Relaxed structures: GaSb/AlAs0.25Sb0.75 on AlAs0.25Sb0.75(001)

Each layer is strained to the substrate's lattice, and an alloy is one quasirandom cell.

A superlattice of the two layers (Al24As6Ga24Sb42), relaxed in r2SCAN:
96
Lattice="8.5418 0 0 0 8.5418 0 0 0 36.6194" pbc="T T T"
Ga 0.005 0.078 0.728
Ga 0.035 4.184 0.681
Ga 4.241 4.279 0.763
Ga 4.272 8.536 0.817
Sb 6.428 4.259 2.242
Sb 2.116 0.01 2.312
Sb 6.431 0.011 2.305
Sb 2.117 4.258 2.303
Ga 6.409 2.151 3.832
Ga 2.108 6.403 3.833
Ga 6.437 6.389 3.811
Ga 2.135 2.135 3.856
Sb 4.277 6.401 5.345
Sb 4.277 2.14 5.382
Sb 8.537 2.14 5.388
Sb 8.538 6.401 5.396
Ga 8.539 0.002 6.927
Ga -0.001 4.268 6.934
Ga 4.272 4.278 6.916
Ga 4.274 8.534 6.91
Sb 2.139 4.273 8.467
Sb 6.403 4.272 8.467
Sb 2.139 8.541 8.466
Sb 6.403 8.54 8.466
Ga 2.137 2.139 10.014
Ga 6.404 2.136 10.008
Ga 2.135 6.403 10.014
Ga 6.406 6.406 10.008
Sb 4.275 2.141 11.556
Sb 8.537 2.141 11.558
Sb 4.275 6.402 11.552
Sb 8.537 6.403 11.553
Ga 4.271 0 13.084
Ga 4.284 4.273 13.106
Ga 8.527 4.276 13.113
Ga 8.54 8.539 13.093
Sb 2.139 4.277 14.628
Sb 2.14 8.538 14.622
Sb 6.4 8.539 14.63
Sb 6.4 4.277 14.688
Ga 2.135 2.136 16.15
Ga 6.402 2.106 16.2
Ga 2.15 6.409 16.171
Ga 6.389 6.44 16.219
Sb 0.022 2.109 17.716
Sb 4.243 2.109 17.725
Sb 0.022 6.437 17.714
Sb 4.245 6.434 17.775
Al 0.005 4.277 19.222
Al 4.263 4.247 19.272
Al 0.11 8.541 19.327
Al 4.151 0.026 19.372
As 2.107 0.023 20.821
Sb 6.423 0.016 20.792
Sb 2.111 4.262 20.811
Sb 6.429 4.252 20.8
Al 2.123 6.514 22.244
Al 2.033 2.043 22.302
Al 6.41 6.411 22.327
Al 6.522 2.127 22.383
As 0.025 2.116 23.798
Sb 4.258 2.12 23.781
Sb 4.246 6.422 23.846
Sb 0.018 6.418 23.858
Al 0.001 0.13 25.294
Al 0.016 4.134 25.274
Al 4.272 0.034 25.384
Al 4.257 4.237 25.361
Sb 2.114 0.064 26.896
Sb 6.43 0.064 26.897
Sb 2.114 4.202 26.895
Sb 6.428 4.207 26.896
Al 2.119 6.404 28.346
Al 6.423 6.419 28.371
Al 2.134 2.132 28.552
Al 6.406 2.119 28.57
As 0.016 2.113 29.906
As 4.253 2.113 29.907
Sb 0.016 6.423 29.922
Sb 4.255 6.422 29.917
Al 4.264 4.14 31.329
Al 0.008 4.153 31.307
Al 0.095 0.114 31.389
Al 4.169 0.128 31.408
As 2.117 0.079 32.849
Sb 6.417 0.064 32.86
Sb 2.122 4.225 32.879
Sb 6.421 4.202 32.871
Al 2.131 6.536 34.23
Al 6.406 6.411 34.328
Al 2.038 2.038 34.405
Al 6.523 2.125 34.51
Sb 0.026 6.427 35.841
Sb 4.242 6.434 35.848
As 0.036 2.107 35.895
Sb 4.253 2.112 35.897
